Relaxed point defects in HgZnMg34Se36 (P-3m1)

Each is one defect in a periodic cell, named by the atoms that it adds and removes. Nearby atoms may have rearranged, and its site needn't be the most stable one. Unless it was free, the lattice is the bulk crystal's, which may come from another functional.

Hg in place of one Se atom (Hg2Mg34Se35Zn, charge +2), relaxed in r2SCAN+rVV10:
72
Lattice="-5.7581 -9.9733 0 -11.5162 0 0 0 0 -12.8" pbc="T T T"
Mg -11.527 -6.651 -12.796
Mg -13.441 -3.339 -12.795
Se -7.676 -4.402 -11.258
Se -5.796 -1.139 -11.261
Se -13.459 -7.773 -11.188
Se -11.527 -4.421 -11.184
Se -3.856 -4.436 -11.2
Se -9.487 -1.195 -11.224
Se -9.581 -7.779 -11.132
Se -5.81 -7.727 -11.085
Se -1.976 -1.092 -11.044
Mg -11.299 -0.137 -9.763
Mg -7.721 -6.437 -9.696
Mg -4.055 -0.09 -9.689
Mg -11.543 -6.64 -9.616
Mg -3.829 -6.633 -9.607
Mg -1.935 -3.35 -9.594
Mg -9.585 -3.349 -9.6
Mg -5.775 -3.325 -9.625
Mg -7.661 -0.021 -9.612
Se -15.408 -8.902 -7.983
Se -11.502 -8.871 -7.998
Se -9.593 -5.563 -7.999
Se -5.79 -5.573 -7.996
Se -13.442 -5.542 -8.001
Se -11.511 -2.16 -7.968
Se -7.672 -2.224 -7.992
Se -3.843 -2.19 -7.986
Hg -7.578 -8.948 -7.883
Mg -15.355 -6.655 -6.396
Mg -11.538 -6.64 -6.391
Mg -13.432 -3.328 -6.392
Mg -9.598 -3.33 -6.39
Mg -5.775 -3.329 -6.385
Mg -7.684 -0.02 -6.385
Mg -7.698 -6.422 -6.295
Mg -4.055 -0.114 -6.288
Zn -11.226 -0.161 -6.214
Se -9.578 -7.778 -4.891
Se -5.799 -7.81 -4.91
Se -1.908 -1.066 -4.896
Se -13.441 -7.767 -4.827
Se -11.521 -4.439 -4.816
Se -3.856 -4.435 -4.81
Se -9.549 -1.154 -4.754
Se -7.676 -4.398 -4.744
Se -5.795 -1.145 -4.739
Mg -5.77 -9.97 -3.177
Mg -13.401 -9.95 -3.178
Mg -11.529 -6.653 -3.204
Mg -15.333 -6.632 -3.217
Mg -7.682 -6.65 -3.2
Mg -9.598 -3.379 -3.175
Mg -5.739 -3.345 -3.159
Mg -1.934 -3.347 -3.213
Mg -3.844 -0.005 -3.193
Se -15.306 -8.825 -1.67
Se -7.737 -8.829 -1.65
Se -11.494 -8.852 -1.598
Se -9.606 -5.574 -1.605
Se -5.746 -5.579 -1.61
Se -13.427 -5.542 -1.595
Se -11.522 -2.286 -1.648
Se -7.673 -2.221 -1.61
Se -3.802 -2.207 -1.597
Mg -13.422 -9.96 -0.041
Mg -7.681 -6.656 -0.017
Mg -15.346 -6.647 -0.007
Mg -9.601 -3.363 -0.036
Mg -5.744 -3.342 -0.037
Mg -3.836 0 -0.008
Hg -0.007 -0.003 -0.029

Hg in place of one Se atom (Hg2Mg34Se35Zn, charge -2), loosely relaxed in r2SCAN+rVV10:
72
Lattice="-5.7581 -9.9733 0 -11.5162 0 0 0 0 -12.8" pbc="T T T"
Mg -15.374 -6.719 -12.796
Mg -11.513 -6.668 -12.793
Mg -7.655 -6.666 -12.751
Mg -13.354 -3.257 -12.797
Mg -3.814 -0.032 -12.764
Hg -17.122 -9.925 -12.732
Se -13.515 -7.867 -11.211
Se -9.627 -7.769 -11.181
Se -11.492 -4.39 -11.177
Se -7.664 -4.431 -11.188
Se -3.81 -4.44 -11.222
Hg -9.595 -1.202 -11.198
Se -5.836 -1.135 -11.198
Se -5.818 -7.505 -11.009
Se -2.096 -1.176 -11.044
Mg -5.751 -9.906 -9.668
Mg -11.548 -6.66 -9.622
Mg -3.847 -6.605 -9.572
Mg -5.741 -3.347 -9.611
Mg -1.935 -3.325 -9.576
Mg -3.902 -0.039 -9.571
Mg -7.707 -6.588 -9.55
Mg -9.536 -3.317 -9.547
Mg -7.797 -0.053 -9.507
Se -11.532 -8.88 -8.024
Se -7.664 -8.869 -7.963
Se -13.423 -5.543 -8.018
Se -9.596 -5.542 -8.006
Se -15.359 -8.804 -7.872
Se -5.737 -5.501 -7.922
Se -11.53 -2.227 -7.904
Se -7.637 -2.246 -7.921
Se -3.852 -2.246 -7.945
Mg -15.344 -6.653 -6.375
Mg -11.487 -6.677 -6.421
Mg -7.647 -6.683 -6.381
Mg -13.394 -3.307 -6.389
Mg -9.595 -3.325 -6.395
Mg -5.748 -3.327 -6.386
Zn -11.477 -0.027 -6.426
Mg -7.679 -0.002 -6.392
Mg -3.796 -0.007 -6.395
Se -13.351 -7.741 -4.852
Se -9.584 -7.775 -4.808
Se -5.757 -7.787 -4.805
Se -11.491 -4.508 -4.847
Se -7.652 -4.486 -4.812
Se -3.795 -4.444 -4.784
Se -9.581 -1.124 -4.841
Se -5.7 -1.103 -4.823
Se -1.89 -1.096 -4.809
Mg -9.57 -3.387 -3.266
Mg -7.594 -0.001 -3.282
Mg -11.49 -6.668 -3.185
Mg -7.652 -6.677 -3.186
Mg -15.281 -6.635 -3.227
Mg -13.376 -3.364 -3.219
Mg -5.671 -3.368 -3.227
Mg -3.794 -0.008 -3.188
Mg -11.452 -0.033 -3.126
Se -15.174 -8.786 -1.843
Se -11.483 -2.373 -1.797
Se -7.539 -2.289 -1.81
Se -11.469 -8.891 -1.581
Se -7.703 -8.839 -1.622
Se -9.561 -5.57 -1.582
Se -5.712 -5.57 -1.599
Se -13.398 -5.547 -1.567
Se -3.787 -2.23 -1.597
Mg -7.72 -0.169 -0.167
Mg -9.437 -3.26 -0.142
Mg -5.736 -3.337 -0.003

Hg in place of one Se atom (Hg2Mg34Se35Zn, charge -1, atomic moments summing to 0.4 μB), loosely relaxed in r2SCAN+rVV10:
72
Lattice="-5.7581 -9.9733 0 -11.5162 0 0 0 0 -12.8" pbc="T T T"
Mg -7.649 -6.68 -12.771
Mg -3.796 -0.02 -12.78
Hg -11.296 0 -12.747
Se -13.499 -7.849 -11.214
Se -9.619 -7.77 -11.18
Se -11.497 -4.41 -11.189
Se -7.667 -4.445 -11.207
Se -3.818 -4.433 -11.223
Se -5.842 -1.126 -11.216
Hg -9.617 -1.231 -11.09
Se -2.073 -1.162 -11.059
Se -5.81 -7.538 -11.039
Mg -5.869 -9.843 -9.634
Mg -11.528 -6.667 -9.614
Mg -7.694 -6.599 -9.557
Mg -3.856 -6.61 -9.58
Mg -5.743 -3.348 -9.606
Mg -1.939 -3.319 -9.581
Mg -3.889 -0.032 -9.57
Mg -9.51 -3.421 -9.52
Mg -7.678 -0.029 -9.497
Se -11.51 -8.88 -8.007
Se -7.679 -8.858 -7.951
Se -9.585 -5.566 -7.985
Se -13.423 -5.546 -8.036
Se -11.498 -2.2 -7.962
Se -3.852 -2.239 -7.953
Se -15.359 -8.843 -7.935
Se -5.74 -5.506 -7.936
Se -7.633 -2.245 -7.931
Mg -15.343 -6.666 -6.397
Mg -11.495 -6.67 -6.414
Mg -7.638 -6.671 -6.371
Mg -13.39 -3.309 -6.41
Mg -9.593 -3.321 -6.39
Mg -5.741 -3.333 -6.377
Zn -11.481 -0.02 -6.406
Mg -7.684 -0.004 -6.388
Mg -3.798 -0.018 -6.381
Se -13.365 -7.738 -4.866
Se -11.497 -4.494 -4.861
Se -9.578 -7.773 -4.808
Se -5.744 -7.789 -4.819
Se -7.655 -4.464 -4.786
Se -3.803 -4.439 -4.794
Se -9.584 -1.124 -4.841
Se -5.715 -1.114 -4.798
Se -1.879 -1.11 -4.819
Mg -13.363 -9.967 -3.277
Mg -9.576 -3.382 -3.253
Mg -11.495 -6.659 -3.206
Mg -7.642 -6.69 -3.193
Mg -15.287 -6.619 -3.243
Mg -13.394 -3.372 -3.229
Mg -5.722 -3.339 -3.197
Mg -3.773 -0.009 -3.196
Mg -11.447 -0.036 -3.133
Se -15.171 -8.766 -1.832
Se -11.491 -2.388 -1.782
Se -7.633 -2.228 -1.679
Se -11.448 -8.875 -1.607
Se -7.668 -8.857 -1.617
Se -9.561 -5.593 -1.604
Se -5.723 -5.558 -1.608
Se -13.402 -5.549 -1.572
Se -3.806 -2.224 -1.6
Mg -13.399 -9.971 -0.152
Mg -9.541 -3.393 -0.106
Mg -15.375 -6.693 -0.013
Mg -11.501 -6.671 -0.008
Mg -13.382 -3.272 -0.011
Mg -5.748 -3.339 -0.006

Zn in place of one Se atom (HgMg34Se35Zn2, charge +4), loosely relaxed in r2SCAN+rVV10:
72
Lattice="-5.7581 -9.9733 0 -11.5162 0 0 0 0 -12.8" pbc="T T T"
Hg -5.77 -9.894 -12.792
Mg -11.499 -6.645 -12.794
Mg -1.924 -3.304 -12.778
Se -13.42 -7.774 -11.271
Se -7.679 -4.379 -11.296
Se -9.489 -1.171 -11.251
Se -5.777 -1.13 -11.306
Se -3.867 -4.438 -11.222
Se -9.577 -7.783 -11.148
Se -11.524 -4.394 -11.144
Se -1.984 -1.089 -11.072
Se -5.855 -7.754 -10.831
Mg -7.833 -6.363 -9.751
Mg -11.325 -0.226 -9.78
Mg -15.188 -6.603 -9.697
Mg -5.778 -3.261 -9.704
Mg -4.046 -0.106 -9.723
Mg -7.57 -0.043 -9.717
Mg -11.536 -6.648 -9.64
Mg -9.567 -3.318 -9.633
Mg -1.965 -3.325 -9.604
Se -15.172 -8.889 -8.113
Se -11.459 -8.875 -8.014
Se -13.424 -5.515 -8.013
Se -9.613 -5.542 -8.014
Se -5.834 -5.498 -8.011
Se -7.67 -2.23 -8.02
Se -3.866 -2.195 -7.987
Se -11.553 -2.072 -7.927
Zn -5.69 -7.858 -7.682
Mg -11.531 -6.65 -6.387
Mg -9.603 -3.301 -6.385
Mg -1.961 -3.341 -6.379
Mg -7.666 -0.043 -6.37
Mg -15.115 -6.553 -6.313
Mg -7.89 -6.357 -6.261
Mg -5.802 -3.28 -6.342
Mg -4.053 -0.12 -6.282
Zn -11.534 -0.471 -6.024
Se -5.905 -7.937 -5.267
Se -9.597 -7.79 -4.87
Se -13.431 -7.781 -4.787
Se -3.892 -4.461 -4.787
Se -11.533 -4.431 -4.838
Se -9.581 -1.14 -4.769
Se -2.021 -1.141 -4.793
Se -7.695 -4.391 -4.725
Se -5.82 -1.138 -4.745
Mg -11.512 -6.64 -3.196
Mg -7.783 -6.591 -3.157
Mg -13.445 -3.363 -3.18
Mg -9.632 -3.354 -3.171
Mg -7.657 0 -3.165
Mg -3.902 -0.004 -3.158
Mg -15.207 -6.555 -3.132
Mg -5.763 -3.328 -3.142
Mg -11.54 -0.094 -3.092
Se -15.349 -8.796 -1.709
Se -7.713 -8.81 -1.68
Se -11.501 -8.847 -1.609
Se -9.629 -5.551 -1.584
Se -5.745 -5.621 -1.625
Se -13.386 -5.51 -1.574
Se -11.531 -2.285 -1.622
Se -7.688 -2.212 -1.624
Se -3.824 -2.222 -1.599
Mg -13.424 -9.966 -0.087
Mg -5.751 -3.345 -0.075
Mg -9.586 -9.971 -0.039
Mg -7.697 -6.654 -0.02
Mg -15.284 -6.61 -0.041
Mg -9.621 -3.337 -0.04

Zn in place of one Se atom (HgMg34Se35Zn2, charge -2, atomic moments summing to 0.8 μB), loosely relaxed in r2SCAN+rVV10:
72
Lattice="-5.7581 -9.9733 0 -11.5162 0 0 0 0 -12.8" pbc="T T T"
Mg -7.647 -6.688 -12.777
Mg -3.777 -0.009 -12.781
Hg -11.018 -0.252 -12.6
Se -9.612 -7.762 -11.186
Se -13.46 -7.715 -11.213
Se -11.574 -4.442 -11.209
Se -7.676 -4.448 -11.216
Se -3.871 -4.418 -11.227
Se -5.744 -1.102 -11.223
Se -5.79 -7.614 -11.089
Zn -9.37 -1.256 -11.068
Se -2.045 -1.163 -11.077
Mg -11.49 -0.016 -9.704
Mg -13.446 -9.938 -9.6
Mg -11.536 -6.639 -9.63
Mg -7.674 -6.611 -9.594
Mg -3.881 -6.605 -9.604
Mg -9.634 -3.337 -9.597
Mg -5.793 -3.305 -9.62
Mg -1.981 -3.312 -9.595
Mg -3.86 -0.026 -9.587
Se -11.52 -8.858 -8.025
Se -7.659 -8.866 -7.977
Se -15.376 -8.829 -7.952
Se -13.452 -5.523 -8.028
Se -9.604 -5.533 -8.024
Se -5.771 -5.497 -7.96
Se -3.88 -2.224 -7.955
Se -11.553 -2.205 -7.93
Se -7.658 -2.225 -7.94
Mg -13.465 -9.971 -6.413
Zn -5.762 -9.97 -6.415
Mg -7.673 -6.665 -6.399
Mg -3.857 -6.652 -6.414
Mg -11.519 -6.645 -6.429
Mg -9.613 -3.305 -6.408
Mg -5.792 -3.302 -6.39
Mg -1.925 -3.302 -6.407
Mg -3.815 0 -6.398
Se -13.401 -7.73 -4.866
Se -11.53 -4.478 -4.861
Se -9.61 -7.759 -4.82
Se -5.781 -7.775 -4.833
Se -7.694 -4.45 -4.795
Se -3.856 -4.424 -4.807
Se -9.621 -1.1 -4.838
Se -5.755 -1.083 -4.796
Se -1.924 -1.09 -4.819
Mg -13.406 -9.949 -3.234
Mg -9.557 -9.945 -3.18
Mg -7.689 -6.696 -3.185
Mg -11.522 -6.644 -3.199
Mg -3.816 -6.598 -3.25
Mg -9.604 -3.365 -3.231
Mg -1.944 -3.358 -3.241
Mg -5.781 -3.307 -3.201
Mg -11.496 -0.014 -3.107
Se -15.241 -8.734 -1.816
Se -11.557 -2.373 -1.797
Se -7.682 -2.211 -1.669
Se -11.492 -8.855 -1.587
Se -7.672 -8.861 -1.611
Se -9.591 -5.56 -1.592
Se -13.444 -5.528 -1.6
Se -5.765 -5.531 -1.625
Se -3.844 -2.211 -1.616
Mg -13.482 -9.948 -0.017
Mg -3.888 -6.671 -0.017
Mg -11.522 -6.644 -0.004
Mg -9.641 -3.311 -0.009
Mg -5.798 -3.303 -0.007
Mg -1.922 -3.27 -0.012

Zn in place of one Se atom (HgMg34Se35Zn2, charge +1, atomic moments summing to 0.6 μB), relaxed in r2SCAN+rVV10:
72
Lattice="-5.7581 -9.9733 0 -11.5162 0 0 0 0 -12.8" pbc="T T T"
Hg -11.341 -0.06 -12.694
Se -13.477 -7.809 -11.222
Se -9.621 -7.753 -11.193
Se -11.499 -4.375 -11.211
Se -7.711 -4.402 -11.216
Se -3.85 -4.424 -11.218
Se -5.821 -1.095 -11.216
Se -5.808 -7.62 -11.099
Zn -9.603 -1.15 -11.147
Se -2.034 -1.132 -11.103
Mg -9.648 -9.958 -9.56
Mg -11.519 -6.646 -9.601
Mg -7.719 -6.598 -9.564
Mg -3.861 -6.613 -9.593
Mg -5.753 -3.328 -9.597
Mg -1.962 -3.315 -9.584
Mg -13.304 -9.923 -9.51
Mg -6.015 -9.809 -9.505
Mg -9.559 -3.455 -9.512
Se -15.389 -8.912 -8.086
Se -11.496 -2.156 -8.052
Se -11.508 -8.844 -7.969
Se -9.61 -5.55 -7.967
Se -13.434 -5.535 -8.037
Se -5.765 -5.514 -7.978
Se -7.676 -2.211 -8.017
Se -3.86 -2.213 -7.978
Se -7.739 -8.821 -7.911
Mg -3.85 -6.656 -6.423
Mg -11.525 -6.642 -6.393
Mg -7.67 -6.626 -6.364
Mg -9.605 -3.298 -6.398
Mg -5.759 -3.322 -6.391
Mg -1.92 -3.313 -6.414
Mg -7.711 -0.007 -6.403
Mg -3.848 -0.018 -6.361
Zn -0.034 -0.023 -6.356
Se -13.437 -7.755 -4.86
Se -9.596 -7.765 -4.8
Se -5.748 -7.796 -4.848
Se -11.523 -4.438 -4.849
Se -7.671 -4.418 -4.783
Se -3.839 -4.435 -4.808
Se -9.615 -1.105 -4.846
Se -5.772 -1.123 -4.787
Se -1.901 -1.117 -4.819
Mg -13.415 -9.967 -3.261
Mg -9.592 -3.35 -3.252
Mg -7.643 -6.687 -3.218
Mg -15.328 -6.624 -3.241
Mg -11.527 -6.643 -3.246
Mg -13.439 -3.357 -3.227
Mg -5.749 -3.327 -3.195
Mg -11.475 -0.028 -3.164
Mg -3.789 -0.01 -3.211
Se -15.236 -8.801 -1.708
Se -11.442 -8.844 -1.659
Se -9.578 -5.619 -1.662
Se -11.492 -2.343 -1.683
Se -7.641 -8.874 -1.605
Se -13.415 -5.544 -1.596
Se -5.751 -5.541 -1.611
Se -3.833 -2.212 -1.603
Se -7.733 -2.18 -1.525
Mg -13.257 -9.846 -0.149
Mg -9.6 -3.565 -0.137
Mg -9.563 -9.965 -0.01
Mg -11.5 -6.659 -0.034
Mg -7.667 -6.671 -0.005
Mg -3.854 -6.634 -0.025
Mg -5.764 -3.324 -0.009
Mg -1.931 -3.312 -0.022

Zn in place of one Se atom (HgMg34Se35Zn2, charge +3, atomic moments summing to 0.4 μB), loosely relaxed in r2SCAN+rVV10:
72
Lattice="-5.7581 -9.9733 0 -11.5162 0 0 0 0 -12.8" pbc="T T T"
Mg -11.502 -6.632 -12.796
Mg -1.92 -3.311 -12.784
Se -7.664 -4.397 -11.258
Se -5.785 -1.123 -11.285
Se -13.417 -7.761 -11.245
Se -11.519 -4.393 -11.165
Se -3.855 -4.424 -11.212
Se -9.497 -1.166 -11.213
Se -9.566 -7.779 -11.139
Se -5.79 -7.706 -11.077
Se -1.984 -1.081 -11.055
Mg -11.372 -0.133 -9.758
Mg -15.245 -6.605 -9.672
Mg -7.747 -6.463 -9.715
Mg -5.769 -3.274 -9.675
Mg -4.035 -0.089 -9.704
Mg -7.603 -0.02 -9.68
Mg -11.528 -6.636 -9.636
Mg -9.558 -3.329 -9.624
Mg -1.949 -3.323 -9.601
Se -15.286 -8.822 -8.077
Se -11.471 -8.863 -8.01
Se -5.78 -5.599 -7.992
Se -13.416 -5.51 -8.015
Se -9.595 -5.54 -8.022
Se -7.662 -2.222 -8.009
Se -3.853 -2.188 -7.985
Se -11.524 -2.112 -7.949
Zn -6.06 -8.122 -7.583
Mg -15.213 -6.593 -6.367
Mg -11.533 -6.63 -6.395
Mg -9.596 -3.314 -6.394
Mg -5.784 -3.293 -6.362
Mg -1.944 -3.345 -6.388
Mg -7.675 -0.02 -6.384
Mg -7.869 -6.401 -6.274
Mg -4.027 -0.098 -6.294
Zn -11.511 -0.459 -6.065
Se -5.835 -7.869 -5.052
Se -9.601 -7.782 -4.871
Se -13.426 -7.761 -4.815
Se -11.527 -4.424 -4.823
Se -7.684 -4.387 -4.752
Se -3.871 -4.447 -4.805
Se -9.567 -1.138 -4.783
Se -1.996 -1.122 -4.812
Se -5.811 -1.13 -4.75
Mg -9.652 -9.967 -3.162
Mg -13.404 -9.949 -3.176
Mg -15.256 -6.585 -3.181
Mg -11.519 -6.633 -3.197
Mg -7.725 -6.617 -3.19
Mg -13.451 -3.362 -3.187
Mg -9.609 -3.354 -3.178
Mg -5.746 -3.326 -3.157
Mg -0.013 -0.02 -3.127
Se -15.315 -8.803 -1.711
Se -7.732 -8.812 -1.673
Se -11.498 -8.836 -1.602
Se -9.608 -5.553 -1.595
Se -5.741 -5.586 -1.647
Se -13.412 -5.521 -1.581
Se -11.522 -2.27 -1.635
Se -7.682 -2.206 -1.622
Se -3.814 -2.21 -1.595
Mg -13.429 -9.956 -0.065
Mg -5.749 -3.339 -0.058
Mg -9.586 -9.964 -0.022
Hg -5.76 -9.935 -0.016
Mg -15.34 -6.636 -0.022
Mg -7.671 -6.646 -0.026
Mg -9.599 -3.337 -0.03

Zn in place of one Se atom (HgMg34Se35Zn2, charge -1, atomic moments summing to 0.4 μB), loosely relaxed in r2SCAN+rVV10:
72
Lattice="-5.7581 -9.9733 0 -11.5162 0 0 0 0 -12.8" pbc="T T T"
Mg -7.668 -6.699 -12.793
Hg -10.945 -0.157 -12.612
Se -13.52 -7.813 -11.222
Se -9.639 -7.775 -11.192
Se -7.67 -4.482 -11.214
Se -11.552 -4.439 -11.191
Se -3.858 -4.405 -11.226
Se -5.887 -1.108 -11.227
Se -5.81 -7.589 -11.099
Se -2.031 -1.129 -11.117
Zn -9.527 -1.344 -10.992
Mg -5.812 -9.859 -9.645
Mg -11.551 -6.671 -9.621
Mg -7.696 -6.63 -9.578
Mg -3.893 -6.594 -9.599
Mg -5.786 -3.331 -9.61
Mg -1.96 -3.291 -9.606
Mg -3.887 -0.024 -9.595
Mg -9.525 -3.472 -9.545
Mg -7.735 -0.004 -9.496
Se -11.537 -8.872 -8.016
Se -7.68 -8.861 -7.972
Se -9.604 -5.573 -7.989
Se -13.447 -5.528 -8.044
Se -5.769 -5.502 -7.956
Se -11.5 -2.187 -8.007
Se -3.873 -2.216 -7.981
Se -15.386 -8.824 -7.933
Se -7.654 -2.242 -7.927
Mg -13.462 -9.969 -6.386
Mg -11.529 -6.656 -6.421
Mg -7.663 -6.662 -6.38
Mg -3.85 -6.637 -6.407
Mg -13.414 -3.291 -6.435
Mg -9.607 -3.31 -6.395
Mg -5.774 -3.312 -6.382
Zn -11.5 -0.009 -6.401
Mg -3.827 -0.001 -6.399
Se -13.401 -7.721 -4.862
Se -11.526 -4.463 -4.869
Se -9.605 -7.76 -4.819
Se -5.776 -7.766 -4.827
Se -7.685 -4.441 -4.775
Se -3.842 -4.408 -4.813
Se -9.615 -1.108 -4.834
Se -5.749 -1.092 -4.792
Se -1.904 -1.089 -4.845
Mg -13.4 -9.945 -3.268
Mg -3.819 -6.573 -3.256
Mg -9.535 -9.943 -3.197
Mg -7.68 -6.696 -3.188
Mg -11.52 -6.633 -3.215
Mg -9.61 -3.359 -3.232
Mg -13.439 -3.34 -3.244
Mg -5.778 -3.302 -3.193
Mg -11.49 -0.009 -3.126
Se -15.228 -8.726 -1.83
Se -11.542 -2.351 -1.771
Se -7.652 -8.865 -1.609
Se -11.473 -8.845 -1.618
Se -9.595 -5.569 -1.604
Se -13.434 -5.521 -1.59
Se -5.76 -5.524 -1.621
Se -7.705 -2.179 -1.624
Se -3.85 -2.2 -1.613
Mg -13.416 -9.885 -0.143
Mg -9.55 -9.972 -0.006
Mg -11.527 -6.65 -0.014
Mg -3.886 -6.643 -0.024
Mg -9.615 -3.382 -0.04
Mg -5.791 -3.317 -0.008
Mg -1.911 -3.259 -0.024

Se in place of one Hg atom (Hg2Mg102Se109Zn3, charge +2), relaxed in r2SCAN+rVV10:
216
Lattice="11.5162 0 -12.8 -5.7581 9.9733 -12.8 5.7581 9.9733 12.8" pbc="T T T"
Mg 5.758 9.974 -22.26
Se 5.756 7.759 -20.788
Se 3.839 11.081 -20.789
Se 7.676 11.08 -20.789
Mg 7.674 6.661 -19.199
Mg 1.931 9.969 -19.198
Mg 7.667 13.289 -19.198
Zn 5.756 9.973 -19.121
Se 3.858 8.871 -17.63
Se 7.662 8.88 -17.632
Se 5.752 12.17 -17.632
Mg 9.623 3.396 -16.034
Mg 3.833 6.631 -16.015
Mg 7.69 6.642 -16.02
Mg -1.873 9.915 -16.033
Mg 1.906 9.965 -16.02
Mg 5.758 9.974 -15.983
Mg 9.615 9.979 -16.016
Mg 3.825 13.311 -16.015
Mg 7.677 13.313 -16.02
Mg 9.52 16.611 -16.034
Se 5.761 7.681 -14.453
Se 3.768 11.116 -14.451
Se 7.741 11.125 -14.454
Se 7.691 4.41 -14.406
Se 1.922 7.763 -14.406
Se 9.588 7.758 -14.407
Se -0.028 11.081 -14.406
Se 5.76 14.399 -14.407
Se 9.609 14.431 -14.406
Se 11.514 0 -12.799
Mg 5.742 3.333 -12.797
Mg 9.57 3.371 -12.8
Mg 0.015 6.641 -12.802
Mg 3.833 6.643 -12.798
Mg 7.682 6.641 -12.799
Mg -1.868 9.974 -12.799
Mg 1.909 9.972 -12.798
Hg 5.757 9.974 -12.79
Mg 9.604 9.973 -12.8
Mg 3.834 13.306 -12.799
Mg 7.681 13.307 -12.8
Mg 9.569 16.577 -12.801
Se 7.676 2.216 -11.196
Se 11.515 2.179 -11.244
Se 1.916 5.544 -11.199
Se 5.759 5.545 -11.197
Se 9.607 5.517 -11.197
Se -3.873 8.886 -11.245
Se -0.027 8.868 -11.196
Se 11.515 8.861 -11.199
Se -1.92 12.191 -11.195
Se 1.922 12.186 -11.197
Se 9.593 12.191 -11.198
Se 3.843 15.517 -11.199
Se 7.692 15.538 -11.196
Se 11.516 15.515 -11.196
Se 9.628 18.856 -11.248
Se 3.766 8.831 -11.145
Se 7.742 8.822 -11.148
Se 5.764 12.271 -11.15
Mg 5.737 3.338 -9.595
Mg 9.52 3.338 -9.568
Mg 0.002 6.649 -9.598
Mg 3.83 6.637 -9.581
Mg 7.669 6.633 -9.578
Mg 11.513 6.652 -9.598
Mg -1.87 10.034 -9.567
Mg 1.908 9.987 -9.577
Mg 5.757 9.973 -9.59
Mg 9.609 9.974 -9.583
Mg 0.021 13.31 -9.595
Mg 3.831 13.31 -9.581
Mg 7.695 13.3 -9.578
Mg 11.515 13.274 -9.595
Mg 5.755 16.62 -9.598
Mg 9.623 16.55 -9.567
Se 11.514 4.394 -8.052
Se -1.952 7.778 -8.052
Se 7.71 17.748 -8.052
Se 5.747 1.125 -7.979
Se -0.011 4.443 -7.988
Se 3.832 4.429 -7.985
Se 7.66 4.43 -7.989
Se 9.597 7.743 -7.998
Se 13.43 7.742 -7.987
Se 1.904 7.763 -7.995
Se 5.752 7.774 -7.976
Se 0.005 11.096 -7.987
Se 3.855 11.077 -7.976
Se 7.663 11.069 -7.977
Se 11.52 11.079 -7.985
Se -1.901 14.408 -7.978
Se 1.918 14.412 -7.985
Se 5.77 14.415 -7.997
Se 9.606 14.394 -7.988
Se 13.425 14.389 -7.979
Se 3.852 17.735 -7.988
Mg 1.916 3.323 -6.404
Mg 5.746 3.331 -6.382
Mg 9.596 3.321 -6.396
Mg 11.503 6.642 -6.418
Mg -0.001 6.662 -6.417
Mg 3.842 6.669 -6.402
Mg 7.662 6.663 -6.397
Mg -1.923 9.976 -6.395
Mg 1.939 9.979 -6.396
Zn 5.758 9.973 -6.399
Mg 9.576 9.968 -6.404
Mg 13.438 9.972 -6.404
Mg 0.012 13.305 -6.381
Mg 3.853 13.285 -6.403
Mg 7.672 13.278 -6.397
Mg 11.515 13.285 -6.382
Mg 1.919 16.626 -6.404
Mg 5.769 16.616 -6.417
Mg 9.599 16.625 -6.395
Se 7.663 2.212 -4.811
Se 5.745 5.533 -4.803
Se 9.597 5.535 -4.815
Se 13.415 5.54 -4.821
Se -1.911 5.559 -4.821
Se 1.909 5.553 -4.811
Se -0.005 8.868 -4.814
Se 3.851 8.879 -4.822
Se 7.66 8.871 -4.824
Se 11.509 8.851 -4.812
Se -1.915 12.205 -4.812
Se 1.918 12.205 -4.802
Se 5.762 12.173 -4.823
Se 9.61 12.184 -4.804
Se 3.854 15.518 -4.811
Se 7.682 15.518 -4.815
Se 11.526 15.505 -4.811
Se 5.768 18.823 -4.821
Se 3.805 2.199 -4.747
Se 13.467 12.17 -4.747
Se 0.001 15.553 -4.747
Mg 5.759 3.327 -3.201
Mg 1.892 3.396 -3.232
Mg 3.819 6.647 -3.221
Mg 7.683 6.637 -3.218
Mg 11.494 6.638 -3.205
Mg 0 6.673 -3.204
Mg 13.384 9.913 -3.233
Mg 1.905 9.973 -3.217
Mg 5.758 9.974 -3.209
Mg 9.607 9.96 -3.223
Mg 0.001 13.296 -3.201
Mg 3.845 13.315 -3.221
Mg 7.684 13.31 -3.218
Mg 11.512 13.299 -3.201
Mg 1.995 16.61 -3.232
Mg 5.778 16.61 -3.204
Se 3.773 11.126 -1.651
Se 7.748 11.117 -1.654
Se 1.887 1.091 -1.552
Se -0.001 4.433 -1.603
Se 3.823 4.41 -1.603
Se 7.671 4.431 -1.601
Se 5.751 7.677 -1.65
Se 1.922 7.757 -1.601
Se 9.593 7.762 -1.602
Se 13.434 7.756 -1.605
Se 0 11.087 -1.6
Se 11.542 11.08 -1.603
Se 15.387 11.062 -1.554
Se 1.907 14.43 -1.603
Se 5.756 14.403 -1.602
Se 9.599 14.403 -1.601
Se 3.838 17.732 -1.603
Se -0.001 17.769 -1.555
Mg 5.772 3.334 0.004
Mg 1.946 3.37 0.001
Mg 3.833 6.64 0.001
Mg 7.68 6.641 0
Mg 11.501 6.64 -0.003
Mg -0.003 6.666 -0.003
Mg 1.911 9.974 0
Hg 5.758 9.973 -0.01
Mg 9.606 9.975 -0.001
Mg 13.381 9.974 0
Mg 0.001 13.281 0.003
Mg 3.833 13.306 0
Mg 7.681 13.305 -0.001
Mg 1.944 16.577 0.001
Se 1.906 5.516 1.606
Se 5.754 5.549 1.607
Se 11.543 8.867 1.607
Se 1.926 12.189 1.608
Se 9.593 12.184 1.607
Se 3.824 15.538 1.606
Se 3.773 8.823 1.655
Se 7.747 8.832 1.651
Se 5.753 12.266 1.653
Mg 1.995 3.337 3.235
Mg 3.838 6.634 3.221
Mg 7.69 6.636 3.216
Mg 1.9 9.968 3.216
Mg 5.756 9.974 3.184
Mg 9.609 9.983 3.22
Mg 13.387 10.033 3.234
Mg 3.825 13.305 3.22
Mg 7.682 13.316 3.215
Mg 1.891 16.552 3.234
Se 5.763 7.778 4.832
Se 3.852 11.068 4.833
Se 7.657 11.077 4.831
Zn 5.759 9.975 6.322
Mg 3.847 6.658 6.399
Mg 9.584 9.978 6.399
Mg 3.84 13.286 6.399
Se 3.839 8.867 7.99
Se 7.675 8.866 7.989
Se 5.759 12.188 7.989
Mg 5.757 9.973 9.461
